Relaxed surfaces of WCr2O6 (P42/mnm)

Miller indices refer to the conventional cell with roughly a = 4.6 Å, c = 8.9 Å. A slab's termination, or an adsorbate's site, needn't be the most stable one. Unless it was free, the lattice is the bulk crystal's, which may come from another functional.

A (100) slab with OH added as an adsorbate (Cr16HO49W8, net moment 1 μB), relaxed in r2SCAN+U with the first 24 atoms held:
74
Lattice="-9.1744 0 0 -4.5872 -8.8923 0 0 0 23.4653" pbc="T T F"
O -8.47 -7.498 6.068
O -3.883 -7.497 6.068
O -8.506 -4.445 6.091
O -3.919 -4.445 6.09
O -8.475 -1.393 6.065
O -3.889 -1.393 6.065
Cr -9.112 -5.877 7.051
Cr -4.525 -5.877 7.051
Cr -9.113 -3.013 7.051
Cr -4.526 -3.013 7.05
W -8.961 0.001 7.101
W -4.373 0.001 7.101
O -10.159 -7.509 7.835
O -5.572 -7.509 7.835
O -5.57 -1.382 7.839
O -0.983 -1.382 7.838
O -10.15 -4.446 7.913
O -5.563 -4.446 7.914
O -7.788 -5.884 8.462
O -3.201 -5.884 8.462
O -7.788 -3.007 8.461
O -3.201 -3.007 8.461
O -7.761 0 8.458
O -3.174 0 8.458
Cr -11.377 -7.401 9.3
Cr -6.797 -7.399 9.326
W -11.433 -4.438 9.332
W -6.845 -4.447 9.344
Cr -6.797 -1.497 9.318
Cr -2.205 -1.484 9.32
O -5.862 -8.887 10.225
O -10.513 -5.871 10.18
O -5.906 -5.863 10.214
O -10.5 -3.023 10.191
O -5.911 -3.036 10.208
O -5.887 -0.001 10.193
O -8.23 -7.449 10.743
O -8.194 -4.455 10.739
O -3.63 -1.428 10.73
O -12.772 -7.458 10.759
O -3.573 -4.434 10.765
O -8.207 -1.443 10.783
W -13.658 -8.881 11.584
W -9.127 -8.879 11.579
Cr -9.168 -5.887 11.665
Cr -4.463 -5.923 11.67
Cr -9.143 -3.038 11.693
Cr -4.471 -2.928 11.671
O -10.066 -7.481 12.498
O -5.457 -7.488 12.544
O -10.149 -4.448 12.539
O -5.495 -1.419 12.48
O -0.871 -1.442 12.486
O -5.395 -4.45 12.574
O -3.215 -0.029 12.944
O -7.831 -0.02 13.037
O -7.84 -5.859 13.078
O -3.173 -5.871 13.091
O -7.838 -3.121 13.13
O -3.253 -2.864 13.159
Cr -6.885 -7.469 13.841
Cr -2.124 -1.5 13.797
Cr -11.351 -7.497 13.903
W -6.66 -4.472 13.872
Cr -6.794 -1.456 13.901
W -11.345 -4.522 14.141
O -10.52 -2.979 14.699
O -10.528 -5.928 14.868
O -6.269 -5.906 14.903
O -6.15 -3.085 14.92
O -1.825 -0.165 14.856
O -6.196 -0.045 14.882
O -3.559 -4.42 15.403
H -4.231 -3.733 15.507

A (100) slab with O added as an adsorbate (Cr16O49W8), relaxed in r2SCAN+U with the first 24 atoms held:
73
Lattice="-9.1744 0 0 -4.5872 -8.8923 0 0 0 23.4653" pbc="T T F"
O -8.47 -7.498 6.068
O -3.883 -7.497 6.068
O -8.506 -4.445 6.091
O -3.919 -4.445 6.09
O -8.475 -1.393 6.065
O -3.889 -1.393 6.065
Cr -9.112 -5.877 7.051
Cr -4.525 -5.877 7.051
Cr -9.113 -3.013 7.051
Cr -4.526 -3.013 7.05
W -8.961 0.001 7.101
W -4.373 0.001 7.101
O -10.159 -7.509 7.835
O -5.572 -7.509 7.835
O -5.57 -1.382 7.839
O -0.983 -1.382 7.838
O -10.15 -4.446 7.913
O -5.563 -4.446 7.914
O -7.788 -5.884 8.462
O -3.201 -5.884 8.462
O -7.788 -3.007 8.461
O -3.201 -3.007 8.461
O -7.761 0 8.458
O -3.174 0 8.458
Cr -11.386 -7.409 9.329
Cr -6.795 -7.405 9.322
W -11.431 -4.444 9.325
W -6.843 -4.446 9.325
Cr -6.801 -1.483 9.33
Cr -2.208 -1.486 9.323
O -10.498 -5.864 10.195
O -5.899 -5.867 10.182
O -10.487 -3.025 10.184
O -5.911 -3.027 10.197
O -5.868 0 10.215
O -1.298 0 10.228
O -8.163 -4.458 10.75
O -3.576 -4.432 10.749
O -12.779 -7.48 10.776
O -8.215 -7.455 10.756
O -8.194 -1.411 10.777
O -3.627 -1.436 10.758
W -9.122 -8.89 11.615
Cr -9.097 -5.931 11.648
Cr -4.491 -5.932 11.628
Cr -9.078 -2.957 11.628
Cr -4.508 -2.958 11.649
W -13.749 -8.889 11.657
O -10.069 -7.469 12.513
O -5.482 -7.432 12.492
O -5.466 -4.454 12.514
O -10.053 -4.437 12.515
O -0.896 -1.457 12.495
O -5.481 -1.42 12.515
O -7.771 -8.89 12.956
O -3.264 -5.812 13.121
O -7.854 -3.076 13.125
O -7.873 0 13.076
O -7.875 -5.862 13.155
O -3.291 -3.028 13.157
Cr -11.4 -7.463 13.911
W -11.252 -4.441 13.872
W -6.666 -4.448 13.871
Cr -6.812 -1.43 13.912
Cr -2.287 -1.428 13.947
Cr -6.875 -7.462 13.952
O -10.814 -8.891 14.882
O -5.932 -8.89 14.864
O -6.191 -5.852 14.902
O -10.761 -5.827 14.908
O -6.17 -3.061 14.904
O -1.6 -3.034 14.898
O -7.252 -8.878 15.414

A (100) slab with O added as an adsorbate (Cr16O49W8), relaxed in r2SCAN+U with the first 24 atoms held:
73
Lattice="-9.1744 0 0 -4.5872 -8.8923 0 0 0 23.4653" pbc="T T F"
O -8.47 -7.498 6.068
O -3.883 -7.497 6.068
O -8.506 -4.445 6.091
O -3.919 -4.445 6.09
O -8.475 -1.393 6.065
O -3.889 -1.393 6.065
Cr -9.112 -5.877 7.051
Cr -4.525 -5.877 7.051
Cr -9.113 -3.013 7.051
Cr -4.526 -3.013 7.05
W -8.961 0.001 7.101
W -4.373 0.001 7.101
O -10.159 -7.509 7.835
O -5.572 -7.509 7.835
O -5.57 -1.382 7.839
O -0.983 -1.382 7.838
O -10.15 -4.446 7.913
O -5.563 -4.446 7.914
O -7.788 -5.884 8.462
O -3.201 -5.884 8.462
O -7.788 -3.007 8.461
O -3.201 -3.007 8.461
O -7.761 0 8.458
O -3.174 0 8.458
Cr -11.379 -7.401 9.302
Cr -6.795 -7.395 9.32
W -11.431 -4.445 9.341
W -6.845 -4.445 9.347
Cr -6.796 -1.497 9.32
Cr -2.205 -1.49 9.303
O -5.881 -8.891 10.209
O -10.511 -5.875 10.179
O -5.909 -5.858 10.222
O -10.511 -3.017 10.181
O -5.909 -3.035 10.223
O -5.881 -0.001 10.209
O -12.801 -7.448 10.737
O -8.195 -4.446 10.726
O -3.627 -1.443 10.737
O -8.222 -7.459 10.751
O -3.572 -4.446 10.787
O -8.223 -1.433 10.75
W -13.672 -8.889 11.56
W -4.498 -0.002 11.56
Cr -4.472 -5.945 11.692
Cr -9.164 -5.847 11.685
Cr -9.164 -3.044 11.685
Cr -4.472 -2.947 11.693
O -10.044 -7.464 12.498
O -5.481 -7.491 12.525
O -10.137 -4.446 12.502
O -5.48 -1.4 12.527
O -0.87 -1.427 12.499
O -5.364 -4.446 12.628
O -12.394 -8.875 12.962
O -3.22 -0.017 12.964
O -7.815 -5.816 13.084
O -7.814 -3.075 13.084
O -3.213 -5.997 13.155
O -3.215 -2.893 13.156
Cr -6.877 -7.439 13.84
Cr -6.878 -1.453 13.839
Cr -2.096 -1.493 13.848
Cr -11.269 -7.398 13.851
W -6.65 -4.446 13.912
W -2.294 -4.446 14.259
O -10.517 -5.954 14.765
O -10.518 -2.939 14.764
O -10.984 -8.76 14.862
O -6.265 -5.885 14.926
O -6.264 -3.007 14.925
O -1.806 -0.132 14.861
O -3.542 -4.447 15.421

A (100) slab with O2H added as an adsorbate (Cr16HO50W8, net moment 1 μB), relaxed in r2SCAN+U with the first 24 atoms held:
75
Lattice="-9.1744 0 0 -4.5872 -8.8923 0 0 0 23.4653" pbc="T T F"
O -8.47 -7.498 6.068
O -3.883 -7.497 6.068
O -8.506 -4.445 6.091
O -3.919 -4.445 6.09
O -8.475 -1.393 6.065
O -3.889 -1.393 6.065
Cr -9.112 -5.877 7.051
Cr -4.525 -5.877 7.051
Cr -9.113 -3.013 7.051
Cr -4.526 -3.013 7.05
W -8.961 0.001 7.101
W -4.373 0.001 7.101
O -10.159 -7.509 7.835
O -5.572 -7.509 7.835
O -5.57 -1.382 7.839
O -0.983 -1.382 7.838
O -10.15 -4.446 7.913
O -5.563 -4.446 7.914
O -7.788 -5.884 8.462
O -3.201 -5.884 8.462
O -7.788 -3.007 8.461
O -3.201 -3.007 8.461
O -7.761 0 8.458
O -3.174 0 8.458
Cr -11.381 -7.408 9.317
Cr -6.795 -7.4 9.323
W -11.431 -4.445 9.327
W -6.844 -4.445 9.338
Cr -6.797 -1.492 9.325
Cr -2.208 -1.487 9.315
O -10.506 -5.871 10.189
O -5.909 -5.86 10.202
O -10.501 -3.019 10.179
O -5.911 -3.031 10.216
O -5.865 -0.007 10.216
O -1.302 0.001 10.214
O -12.799 -7.48 10.726
O -8.192 -4.447 10.735
O -3.579 -4.438 10.747
O -8.212 -7.454 10.783
O -8.207 -1.423 10.764
O -3.614 -1.435 10.775
W -9.108 -8.888 11.603
Cr -4.455 -5.952 11.637
Cr -9.134 -2.987 11.649
W -9.126 -0.004 11.61
Cr -9.144 -5.877 11.674
Cr -4.476 -2.966 11.676
O -10.075 -7.486 12.507
O -5.481 -7.452 12.489
O -10.11 -4.42 12.505
O -5.476 -1.416 12.543
O -0.894 -1.425 12.5
O -5.398 -4.463 12.569
O -12.424 -8.852 13.01
O -3.138 -5.956 13.017
O -3.251 -0.003 13.038
O -7.835 -5.78 13.102
O -3.225 -3.053 13.144
O -7.83 -3.043 13.092
Cr -6.821 -7.45 13.878
Cr -11.328 -7.371 13.914
W -6.652 -4.444 13.871
Cr -6.88 -1.432 13.856
Cr -2.192 -1.413 13.904
W -11.292 -4.432 14.044
O -10.377 -5.923 14.625
O -6.196 -8.85 14.867
O -10.969 -8.758 14.887
O -6.188 -5.854 14.922
O -10.617 -2.997 14.88
O -6.23 -3.011 14.891
O -3.452 -4.955 15.388
H -4.515 -6.478 15.516
O -3.54 -6.375 15.567

A (100) slab with O2H added as an adsorbate (Cr16HO50W8, net moment 1 μB), relaxed in r2SCAN+U with the first 24 atoms held:
75
Lattice="-9.1744 0 0 -4.5872 -8.8923 0 0 0 23.4653" pbc="T T F"
O -8.47 -7.498 6.068
O -3.883 -7.497 6.068
O -8.506 -4.445 6.091
O -3.919 -4.445 6.09
O -8.475 -1.393 6.065
O -3.889 -1.393 6.065
Cr -9.112 -5.877 7.051
Cr -4.525 -5.877 7.051
Cr -9.113 -3.013 7.051
Cr -4.526 -3.013 7.05
W -8.961 0.001 7.101
W -4.373 0.001 7.101
O -10.159 -7.509 7.835
O -5.572 -7.509 7.835
O -5.57 -1.382 7.839
O -0.983 -1.382 7.838
O -10.15 -4.446 7.913
O -5.563 -4.446 7.914
O -7.788 -5.884 8.462
O -3.201 -5.884 8.462
O -7.788 -3.007 8.461
O -3.201 -3.007 8.461
O -7.761 0 8.458
O -3.174 0 8.458
Cr -11.378 -7.399 9.299
Cr -6.797 -7.396 9.327
W -11.434 -4.439 9.333
W -6.842 -4.448 9.346
Cr -6.8 -1.499 9.316
Cr -2.205 -1.484 9.318
O -5.866 -8.885 10.227
O -10.512 -5.871 10.18
O -5.907 -5.859 10.224
O -10.503 -3.021 10.19
O -5.916 -3.039 10.215
O -5.892 -0.003 10.19
O -8.234 -7.45 10.735
O -8.201 -4.457 10.73
O -3.635 -1.434 10.722
O -12.775 -7.447 10.76
O -3.572 -4.434 10.77
O -8.213 -1.44 10.777
W -13.659 -8.871 11.583
W -9.131 -8.887 11.57
Cr -9.158 -5.895 11.659
Cr -4.457 -5.913 11.692
Cr -9.137 -3.032 11.681
Cr -4.468 -2.931 11.684
O -10.061 -7.485 12.486
O -10.14 -4.454 12.544
O -5.492 -1.418 12.489
O -0.861 -1.439 12.491
O -5.453 -7.487 12.555
O -5.374 -4.441 12.619
O -3.207 -0.028 12.924
O -7.826 -0.017 13.026
O -7.833 -5.858 13.07
O -3.149 -5.862 13.105
O -7.832 -3.123 13.097
O -3.227 -2.864 13.143
Cr -6.892 -7.47 13.846
Cr -2.143 -1.493 13.768
Cr -11.333 -7.509 13.898
W -6.665 -4.469 13.899
Cr -6.816 -1.465 13.895
W -11.263 -4.55 14.151
O -10.545 -2.969 14.729
O -10.44 -5.975 14.837
O -6.299 -5.917 14.921
O -1.854 -0.172 14.864
O -6.208 -0.056 14.885
O -6.267 -3.077 14.96
O -3.69 -4.509 15.273
O -2.851 -4.434 16.448
H -2.889 -3.486 16.66

A (100) slab with O2H added as an adsorbate (Cr16HO50W8, net moment 1 μB), relaxed in r2SCAN+U with the first 24 atoms held:
75
Lattice="-9.1744 0 0 -4.5872 -8.8923 0 0 0 23.4653" pbc="T T F"
O -8.47 -7.498 6.068
O -3.883 -7.497 6.068
O -8.506 -4.445 6.091
O -3.919 -4.445 6.09
O -8.475 -1.393 6.065
O -3.889 -1.393 6.065
Cr -9.112 -5.877 7.051
Cr -4.525 -5.877 7.051
Cr -9.113 -3.013 7.051
Cr -4.526 -3.013 7.05
W -8.961 0.001 7.101
W -4.373 0.001 7.101
O -10.159 -7.509 7.835
O -5.572 -7.509 7.835
O -5.57 -1.382 7.839
O -0.983 -1.382 7.838
O -10.15 -4.446 7.913
O -5.563 -4.446 7.914
O -7.788 -5.884 8.462
O -3.201 -5.884 8.462
O -7.788 -3.007 8.461
O -3.201 -3.007 8.461
O -7.761 0 8.458
O -3.174 0 8.458
Cr -11.382 -7.405 9.315
Cr -6.796 -7.4 9.325
W -11.431 -4.445 9.327
W -6.845 -4.446 9.339
Cr -6.796 -1.491 9.323
Cr -2.208 -1.483 9.317
O -5.866 -8.885 10.216
O -10.5 -5.873 10.178
O -5.911 -5.861 10.215
O -10.506 -3.021 10.191
O -5.909 -3.032 10.203
O -5.889 -0.001 10.216
O -3.58 -4.455 10.746
O -8.192 -4.445 10.735
O -3.624 -1.412 10.728
O -12.788 -7.456 10.775
O -8.207 -7.469 10.764
O -8.213 -1.437 10.783
W -9.126 -8.887 11.611
Cr -9.135 -5.903 11.649
Cr -4.454 -2.94 11.637
W -9.109 -0.003 11.603
Cr -4.477 -5.926 11.675
Cr -9.145 -3.014 11.675
O -10.068 -7.465 12.501
O -5.477 -7.474 12.542
O -10.111 -4.471 12.506
O -5.48 -1.44 12.489
O -0.901 -1.404 12.508
O -5.397 -4.429 12.568
O -12.426 -8.889 13.037
O -3.143 -2.935 13.021
O -3.253 -0.039 13.015
O -7.83 -5.845 13.091
O -3.223 -5.836 13.143
O -7.833 -3.111 13.101
Cr -11.366 -7.478 13.906
Cr -6.878 -7.458 13.858
W -6.652 -4.447 13.87
Cr -2.155 -1.523 13.916
Cr -6.822 -1.442 13.876
W -11.291 -4.46 14.047
O -10.369 -2.97 14.62
O -10.62 -5.896 14.886
O -6.231 -5.88 14.892
O -6.185 -3.038 14.92
O -1.793 -0.133 14.886
O -6.197 -0.043 14.866
O -3.445 -3.928 15.396
H -4.507 -2.397 15.488
O -3.53 -2.504 15.562

A (100) slab with O2H added as an adsorbate (Cr16HO50W8, net moment 1 μB), relaxed in r2SCAN+U with the first 24 atoms held:
75
Lattice="-9.1744 0 0 -4.5872 -8.8923 0 0 0 23.4653" pbc="T T F"
O -8.47 -7.498 6.068
O -3.883 -7.497 6.068
O -8.506 -4.445 6.091
O -3.919 -4.445 6.09
O -8.475 -1.393 6.065
O -3.889 -1.393 6.065
Cr -9.112 -5.877 7.051
Cr -4.525 -5.877 7.051
Cr -9.113 -3.013 7.051
Cr -4.526 -3.013 7.05
W -8.961 0.001 7.101
W -4.373 0.001 7.101
O -10.159 -7.509 7.835
O -5.572 -7.509 7.835
O -5.57 -1.382 7.839
O -0.983 -1.382 7.838
O -10.15 -4.446 7.913
O -5.563 -4.446 7.914
O -7.788 -5.884 8.462
O -3.201 -5.884 8.462
O -7.788 -3.007 8.461
O -3.201 -3.007 8.461
O -7.761 0 8.458
O -3.174 0 8.458
Cr -11.38 -7.4 9.299
Cr -6.799 -7.404 9.332
W -11.43 -4.436 9.331
W -6.844 -4.447 9.338
Cr -6.797 -1.495 9.317
Cr -2.21 -1.483 9.328
O -10.513 -5.872 10.184
O -5.909 -5.864 10.211
O -10.493 -3.02 10.188
O -5.916 -3.037 10.21
O -5.89 -0.001 10.191
O -1.283 0.001 10.241
O -8.191 -4.463 10.733
O -3.583 -4.423 10.748
O -3.636 -1.431 10.737
O -12.783 -7.462 10.751
O -8.231 -7.457 10.751
O -8.197 -1.424 10.793
W -13.663 -8.871 11.606
W -9.156 -8.879 11.594
Cr -4.468 -5.914 11.647
Cr -9.15 -5.906 11.658
Cr -9.112 -3.017 11.67
Cr -4.474 -2.928 11.676
O -10.079 -7.513 12.521
O -5.465 -7.47 12.542
O -10.102 -4.431 12.502
O -0.874 -1.455 12.51
O -5.505 -1.426 12.486
O -5.388 -4.444 12.585
O -3.219 -0.044 12.948
O -3.104 -5.836 12.984
O -12.451 -8.879 13.069
O -7.833 -5.854 13.086
O -7.821 -3.121 13.11
O -3.263 -2.895 13.182
Cr -6.901 -7.47 13.829
Cr -2.155 -1.496 13.8
W -6.652 -4.454 13.882
Cr -6.798 -1.413 13.929
Cr -11.419 -7.414 13.968
W -11.26 -4.54 14.058
O -10.342 -5.911 14.732
O -10.628 -2.998 14.787
O -6.228 -5.935 14.893
O -6.201 -3.087 14.94
O -1.819 -0.16 14.851
O -6.229 -0.024 14.904
H -4.607 -6.442 15.444
O -3.485 -4.957 15.385
O -3.624 -6.391 15.513

A (100) slab with O2H added as an adsorbate (Cr16HO50W8, net moment 1 μB), relaxed in r2SCAN+U with the first 24 atoms held:
75
Lattice="-9.1744 0 0 -4.5872 -8.8923 0 0 0 23.4653" pbc="T T F"
O -8.47 -7.498 6.068
O -3.883 -7.497 6.068
O -8.506 -4.445 6.091
O -3.919 -4.445 6.09
O -8.475 -1.393 6.065
O -3.889 -1.393 6.065
Cr -9.112 -5.877 7.051
Cr -4.525 -5.877 7.051
Cr -9.113 -3.013 7.051
Cr -4.526 -3.013 7.05
W -8.961 0.001 7.101
W -4.373 0.001 7.101
O -10.159 -7.509 7.835
O -5.572 -7.509 7.835
O -5.57 -1.382 7.839
O -0.983 -1.382 7.838
O -10.15 -4.446 7.913
O -5.563 -4.446 7.914
O -7.788 -5.884 8.462
O -3.201 -5.884 8.462
O -7.788 -3.007 8.461
O -3.201 -3.007 8.461
O -7.761 0 8.458
O -3.174 0 8.458
Cr -11.387 -7.407 9.317
Cr -6.788 -7.401 9.313
W -11.431 -4.439 9.327
W -6.845 -4.441 9.338
Cr -6.795 -1.492 9.324
Cr -2.21 -1.485 9.326
O -5.89 -8.89 10.222
O -10.51 -5.871 10.193
O -5.912 -5.866 10.192
O -10.494 -3.023 10.191
O -5.913 -3.033 10.21
O -5.863 -0.01 10.21
O -12.795 -7.495 10.737
O -3.589 -4.436 10.724
O -8.206 -7.435 10.77
O -8.185 -4.44 10.756
O -8.201 -1.426 10.774
O -3.626 -1.432 10.778
W -9.103 -8.836 11.586
Cr -4.462 -5.952 11.609
W -9.126 -0.019 11.626
Cr -9.164 -5.868 11.675
Cr -9.128 -2.979 11.681
Cr -4.459 -2.966 11.674
O -10.09 -7.529 12.522
O -5.468 -7.449 12.503
O -5.421 -4.482 12.541
O -10.088 -4.409 12.525
O -5.476 -1.448 12.519
O -0.915 -1.429 12.5
O -3.107 -5.887 12.946
O -7.853 -0.013 13.04
O -3.257 -0.017 13.025
O -7.837 -5.771 13.086
O -3.234 -3.047 13.137
O -7.851 -2.988 13.187
Cr -6.832 -7.473 13.876
Cr -11.485 -7.381 13.907
W -6.649 -4.469 13.859
Cr -6.729 -1.466 13.864
Cr -2.219 -1.447 13.901
W -11.297 -4.485 14.052
O -10.401 -5.936 14.666
O -6.105 -3.016 14.817
O -6.23 -8.857 14.871
O -6.213 -5.853 14.937
O -10.676 -3.016 14.89
O -6.364 -0.175 14.886
O -3.525 -5.022 15.348
H -4.584 -6.559 15.441
O -3.605 -6.464 15.455

A (100) slab with OH added as an adsorbate (Cr16HO49W8, net moment 1 μB), relaxed in r2SCAN+U with the first 24 atoms held:
74
Lattice="-9.1744 0 0 -4.5872 -8.8923 0 0 0 23.4653" pbc="T T F"
O -8.47 -7.498 6.068
O -3.883 -7.497 6.068
O -8.506 -4.445 6.091
O -3.919 -4.445 6.09
O -8.475 -1.393 6.065
O -3.889 -1.393 6.065
Cr -9.112 -5.877 7.051
Cr -4.525 -5.877 7.051
Cr -9.113 -3.013 7.051
Cr -4.526 -3.013 7.05
W -8.961 0.001 7.101
W -4.373 0.001 7.101
O -10.159 -7.509 7.835
O -5.572 -7.509 7.835
O -5.57 -1.382 7.839
O -0.983 -1.382 7.838
O -10.15 -4.446 7.913
O -5.563 -4.446 7.914
O -7.788 -5.884 8.462
O -3.201 -5.884 8.462
O -7.788 -3.007 8.461
O -3.201 -3.007 8.461
O -7.761 0 8.458
O -3.174 0 8.458
Cr -11.381 -7.41 9.322
Cr -6.799 -7.406 9.323
W -11.43 -4.445 9.321
W -6.84 -4.443 9.324
Cr -6.789 -1.483 9.326
Cr -2.228 -1.484 9.341
O -5.873 -8.891 10.219
O -10.489 -5.868 10.178
O -5.903 -5.864 10.188
O -10.491 -3.029 10.19
O -5.899 -3.026 10.19
O -5.876 -0.002 10.219
O -8.164 -4.435 10.742
O -12.784 -7.486 10.774
O -8.181 -7.474 10.768
O -3.571 -4.447 10.75
O -8.191 -1.415 10.797
O -3.608 -1.413 10.79
W -13.739 -8.891 11.626
Cr -9.084 -5.933 11.616
Cr -4.489 -5.937 11.634
Cr -9.1 -2.965 11.637
Cr -4.486 -2.948 11.632
W -9.178 -8.836 11.673
O -10.069 -7.44 12.475
O -5.501 -7.447 12.497
O -10.045 -4.463 12.516
O -5.448 -4.456 12.515
O -5.494 -1.44 12.493
O -0.931 -1.449 12.475
O -3.229 -5.881 13.091
O -7.85 -5.816 13.097
O -7.871 -3.04 13.138
O -7.93 -0.01 13.111
O -3.28 0.001 13.085
O -3.281 -3.074 13.16
Cr -6.84 -7.434 13.891
W -11.247 -4.45 13.873
W -6.663 -4.433 13.854
Cr -6.826 -1.433 13.866
Cr -2.215 -1.431 13.901
Cr -11.758 -7.468 14.23
O -10.729 -8.792 14.75
O -6.141 -8.865 14.841
O -6.245 -5.812 14.923
O -10.701 -3.039 14.86
O -6.156 -3.015 14.861
O -10.87 -5.814 14.973
H -4.627 -8.092 15.233
O -3.877 -7.451 15.376

A (100) slab with O added as an adsorbate (Cr16O49W8, net moment 2 μB), relaxed in r2SCAN+U with the first 24 atoms held:
73
Lattice="-9.1744 0 0 -4.5872 -8.8923 0 0 0 23.4653" pbc="T T F"
O -8.47 -7.498 6.068
O -3.883 -7.497 6.068
O -8.506 -4.445 6.091
O -3.919 -4.445 6.09
O -8.475 -1.393 6.065
O -3.889 -1.393 6.065
Cr -9.112 -5.877 7.051
Cr -4.525 -5.877 7.051
Cr -9.113 -3.013 7.051
Cr -4.526 -3.013 7.05
W -8.961 0.001 7.101
W -4.373 0.001 7.101
O -10.159 -7.509 7.835
O -5.572 -7.509 7.835
O -5.57 -1.382 7.839
O -0.983 -1.382 7.838
O -10.15 -4.446 7.913
O -5.563 -4.446 7.914
O -7.788 -5.884 8.462
O -3.201 -5.884 8.462
O -7.788 -3.007 8.461
O -3.201 -3.007 8.461
O -7.761 0 8.458
O -3.174 0 8.458
Cr -11.38 -7.41 9.324
Cr -6.8 -7.406 9.322
W -11.428 -4.447 9.323
W -6.841 -4.44 9.321
Cr -6.787 -1.48 9.328
Cr -2.233 -1.489 9.341
O -10.482 -5.868 10.174
O -5.906 -5.864 10.188
O -10.493 -3.029 10.194
O -5.897 -3.023 10.186
O -5.876 -0.004 10.216
O -1.286 0 10.223
O -8.157 -4.423 10.743
O -12.794 -7.48 10.774
O -8.168 -7.474 10.759
O -3.574 -4.46 10.753
O -8.183 -1.405 10.816
O -3.606 -1.424 10.781
W -13.752 -8.881 11.625
Cr -9.061 -5.935 11.607
Cr -4.511 -5.941 11.639
Cr -9.094 -2.958 11.644
Cr -4.49 -2.953 11.622
W -9.177 -8.838 11.676
O -10.037 -7.432 12.445
O -5.516 -7.456 12.51
O -10.047 -4.467 12.506
O -5.461 -4.451 12.51
O -5.494 -1.437 12.501
O -0.914 -1.44 12.501
O -12.501 -8.834 13.12
O -3.288 -5.906 13.14
O -7.843 -5.81 13.103
O -3.267 -3.114 13.132
O -7.876 -3.026 13.146
O -3.273 -0.012 13.072
Cr -6.84 -7.459 13.928
W -11.251 -4.473 13.852
W -6.665 -4.427 13.861
Cr -6.834 -1.399 13.877
Cr -2.233 -1.443 13.909
Cr -11.914 -7.446 14.345
O -10.828 -8.761 14.812
O -10.855 -5.899 14.91
O -6.236 -5.8 14.932
O -10.736 -3.102 14.888
O -6.156 -2.998 14.853
O -1.662 -0.017 14.886
O -3.857 -7.401 15.403

A (100) slab with O2H added as an adsorbate (Cr16HO50W8, net moment 1 μB), relaxed in r2SCAN+U with the first 24 atoms held:
75
Lattice="-9.1744 0 0 -4.5872 -8.8923 0 0 0 23.4653" pbc="T T F"
O -8.47 -7.498 6.068
O -3.883 -7.497 6.068
O -8.506 -4.445 6.091
O -3.919 -4.445 6.09
O -8.475 -1.393 6.065
O -3.889 -1.393 6.065
Cr -9.112 -5.877 7.051
Cr -4.525 -5.877 7.051
Cr -9.113 -3.013 7.051
Cr -4.526 -3.013 7.05
W -8.961 0.001 7.101
W -4.373 0.001 7.101
O -10.159 -7.509 7.835
O -5.572 -7.509 7.835
O -5.57 -1.382 7.839
O -0.983 -1.382 7.838
O -10.15 -4.446 7.913
O -5.563 -4.446 7.914
O -7.788 -5.884 8.462
O -3.201 -5.884 8.462
O -7.788 -3.007 8.461
O -3.201 -3.007 8.461
O -7.761 0 8.458
O -3.174 0 8.458
Cr -11.393 -7.413 9.338
Cr -6.792 -7.408 9.323
W -11.435 -4.446 9.319
W -6.842 -4.445 9.322
Cr -6.794 -1.482 9.33
Cr -2.209 -1.482 9.327
O -5.88 -8.89 10.222
O -10.495 -5.869 10.182
O -5.908 -5.865 10.19
O -10.492 -3.025 10.184
O -5.904 -3.027 10.196
O -5.869 -0.003 10.23
O -8.171 -4.448 10.737
O -3.578 -4.446 10.747
O -12.795 -7.476 10.776
O -8.196 -7.477 10.772
O -8.195 -1.424 10.769
O -3.604 -1.422 10.79
W -9.129 -8.89 11.648
Cr -9.099 -5.935 11.613
Cr -4.496 -5.94 11.633
Cr -9.092 -2.96 11.62
Cr -4.496 -2.963 11.644
W -9.162 -0.034 11.66
O -10.086 -7.452 12.495
O -5.493 -7.446 12.514
O -10.051 -4.455 12.483
O -5.462 -4.441 12.52
O -5.475 -1.435 12.524
O -0.906 -1.435 12.495
O -7.855 -0.003 13.049
O -7.851 -8.854 13.072
O -7.863 -5.841 13.102
O -3.276 -5.836 13.125
O -7.863 -3.066 13.12
O -3.273 -3.078 13.145
Cr -11.418 -7.454 13.898
Cr -6.854 -7.368 13.853
W -11.233 -4.46 13.857
W -6.673 -4.406 13.86
Cr -6.811 -1.407 13.928
Cr -2.375 -1.486 14.031
O -10.845 -8.872 14.9
O -6.051 -8.826 14.882
O -10.746 -5.858 14.885
O -6.245 -5.828 14.906
O -10.69 -3.089 14.875
O -6.191 -3.05 14.919
O -3.654 -1.475 15.436
H -6.322 -8.865 15.818
O -3.302 -0.924 16.543
